Relaxed structures from a DFT study of one Cd atom on free-standing pristine monolayer 1H-TaS2

They can include metastable forms and reference structures, such as a clean host or a free molecule. Learned potentials proposed many of the starting structures, and made any amorphous part.

A slab (CdS32Ta16), relaxed in rev-vdW-DF2:
49
Lattice="13.3021 0 0 -6.6511 11.52 0 0 0 17" pbc="T T F"
S 1.661 0.954 5.926
S 4.992 0.96 5.941
S 8.309 0.953 5.912
S 11.634 0.963 5.948
S 3.325 3.847 5.922
S 6.643 3.844 5.912
S 9.98 3.847 5.912
S -0.011 3.861 5.914
S -1.663 6.717 5.921
S 1.654 6.725 5.947
S 4.981 6.716 5.922
S 8.316 6.717 5.942
S -3.317 9.596 5.916
S 0.002 9.602 5.92
S 3.301 9.599 5.913
S 6.655 9.604 5.925
Ta 3.335 1.935 7.493
Ta 6.681 1.942 7.49
Ta 9.925 1.949 7.486
Ta 0.021 1.967 7.464
Ta -1.677 4.803 7.492
Ta 1.667 4.777 7.491
Ta 5.006 4.788 7.49
Ta 8.309 4.761 7.49
Ta -3.311 7.683 7.494
Ta -0.029 7.698 7.496
Ta 3.346 7.689 7.491
Ta 6.642 7.665 7.494
Ta -4.947 10.535 7.472
Ta -1.657 10.546 7.494
Ta 4.957 10.517 7.463
Ta 1.652 10.57 7.492
S 1.657 0.956 9.039
S 4.997 0.961 9.044
S 11.639 0.96 9.01
S 1.658 6.722 9.04
S 8.317 6.711 9.043
S 6.652 9.606 9.039
S 8.308 0.955 9.067
S -0.009 3.844 9.061
S 6.644 3.843 9.069
S 9.978 3.847 9.067
S 3.329 3.852 9.06
S -1.666 6.713 9.068
S 4.979 6.71 9.06
S -3.329 9.602 9.068
S 0.004 9.606 9.07
S 3.317 9.607 9.061
Cd 13.27 0.017 11.088

A slab (CdS32Ta16, net moment 1 μB), relaxed in rev-vdW-DF2:
49
Lattice="13.3021 0 0 -6.6511 11.52 0 0 0 17" pbc="T T F"
S 1.688 0.944 5.987
S 8.311 0.948 5.987
S 11.608 0.947 6
S 4.989 0.955 6.005
S 3.329 3.845 5.965
S 9.974 3.842 5.964
S -0.006 3.874 5.997
S 6.645 3.85 6.007
S -1.655 6.727 5.987
S 1.653 6.731 5.998
S 4.989 6.718 5.995
S 8.303 6.719 6.011
S -3.321 9.602 6.003
S 0 9.6 5.971
S 3.309 9.603 5.995
S 6.65 9.594 5.966
Ta 0.006 1.919 7.461
Ta 3.346 1.956 7.547
Ta 9.929 1.956 7.549
Ta -1.715 4.82 7.549
Ta 1.71 4.811 7.545
Ta -5.007 10.523 7.548
Ta 4.999 10.508 7.546
Ta 6.673 1.923 7.559
Ta 4.963 4.799 7.56
Ta 8.345 4.778 7.562
Ta -3.316 7.663 7.559
Ta -0.008 7.709 7.561
Ta 3.336 7.677 7.559
Ta 6.636 7.702 7.56
Ta -1.63 10.54 7.561
Ta 1.635 10.551 7.56
S 1.668 0.956 9.08
S 4.984 0.963 9.11
S 8.315 0.956 9.128
S 11.628 0.958 9.068
S 3.321 3.841 9.141
S 9.982 3.837 9.147
S -0.005 3.851 9.071
S 6.644 3.85 9.114
S -1.659 6.719 9.128
S 1.657 6.722 9.115
S 4.989 6.718 9.126
S 8.302 6.72 9.111
S -3.33 9.602 9.112
S 3.319 9.604 9.118
S 6.649 9.604 9.141
S 0.001 9.6 9.153
Cd -0.019 1.925 11.036

A slab (CdS32Ta16), relaxed in rev-vdW-DF2:
49
Lattice="13.3021 0 0 -6.6511 11.52 0 0 0 17" pbc="T T F"
S 4.951 0.975 5.935
S 8.285 0.977 5.944
S 11.603 0.971 5.914
S -0.028 3.866 5.913
S 3.278 3.882 5.917
S 6.615 3.868 5.929
S 9.938 3.863 5.917
S -1.692 6.735 5.945
S 1.63 6.737 5.922
S 8.272 6.737 5.931
S -3.357 9.625 5.935
S -0.025 9.614 5.92
S 3.294 9.62 5.921
S 6.591 9.62 5.917
S 1.621 0.984 5.95
S 4.944 6.745 5.95
Ta -0.09 1.972 7.49
Ta 3.307 1.99 7.467
Ta 6.635 1.952 7.497
Ta 9.977 1.958 7.494
Ta -1.695 4.779 7.494
Ta 1.612 4.828 7.496
Ta 4.953 4.801 7.495
Ta 8.305 4.803 7.494
Ta -3.361 7.68 7.498
Ta -0.015 7.7 7.499
Ta 3.257 7.72 7.499
Ta 6.632 7.71 7.496
Ta -5.058 10.54 7.467
Ta -1.649 10.552 7.478
Ta 1.639 10.563 7.499
Ta 4.937 10.589 7.496
S 1.625 0.981 9.014
S 4.948 0.978 9.04
S 8.291 0.98 9.049
S -1.691 6.729 9.048
S 4.948 6.743 9.045
S -3.361 9.626 9.04
S 11.602 0.973 9.073
S -0.03 3.866 9.074
S 3.28 3.864 9.065
S 6.618 3.873 9.061
S 9.939 3.862 9.072
S 1.627 6.733 9.076
S 8.269 6.731 9.06
S -0.035 9.62 9.074
S 3.296 9.624 9.077
S 6.607 9.628 9.065
Cd 3.256 0.041 11.087

A slab (CdS32Ta16), relaxed in rev-vdW-DF2:
49
Lattice="13.3021 0 0 -6.6511 11.52 0 0 0 17" pbc="T T F"
S 1.675 0.949 5.91
S 4.985 0.961 5.943
S 8.299 0.95 5.911
S 11.637 0.96 5.944
S -0.005 3.844 5.936
S 3.332 3.838 5.924
S 6.642 3.842 5.931
S 9.981 3.842 5.931
S -1.664 6.737 5.914
S 1.659 6.729 5.938
S 4.986 6.72 5.91
S 8.309 6.727 5.939
S -3.331 9.605 5.931
S -0.003 9.606 5.926
S 3.315 9.603 5.925
S 6.658 9.6 5.919
Ta 0.056 1.898 7.471
Ta 3.306 1.93 7.495
Ta 6.669 1.924 7.494
Ta 9.926 1.906 7.467
Ta 1.691 4.805 7.494
Ta 4.982 4.829 7.493
Ta 8.3 4.804 7.495
Ta -1.666 4.851 7.469
Ta -3.315 7.68 7.495
Ta -0.007 7.688 7.494
Ta 3.359 7.678 7.492
Ta 6.617 7.685 7.493
Ta -1.663 10.547 7.497
Ta 4.995 10.515 7.491
Ta -4.999 10.56 7.495
Ta 1.662 10.558 7.493
S 4.985 0.965 9.049
S 11.64 0.966 9.02
S -0.005 3.838 9.032
S 9.982 3.839 9.037
S 1.663 6.732 9.049
S 8.305 6.731 9.049
S 1.663 0.957 9.073
S 8.314 0.959 9.068
S 3.338 3.839 9.063
S 6.637 3.843 9.056
S -1.664 6.721 9.069
S 4.986 6.72 9.076
S -3.334 9.603 9.062
S 0.002 9.604 9.066
S 3.315 9.6 9.059
S 6.658 9.596 9.067
Cd -1.649 2.858 11.09
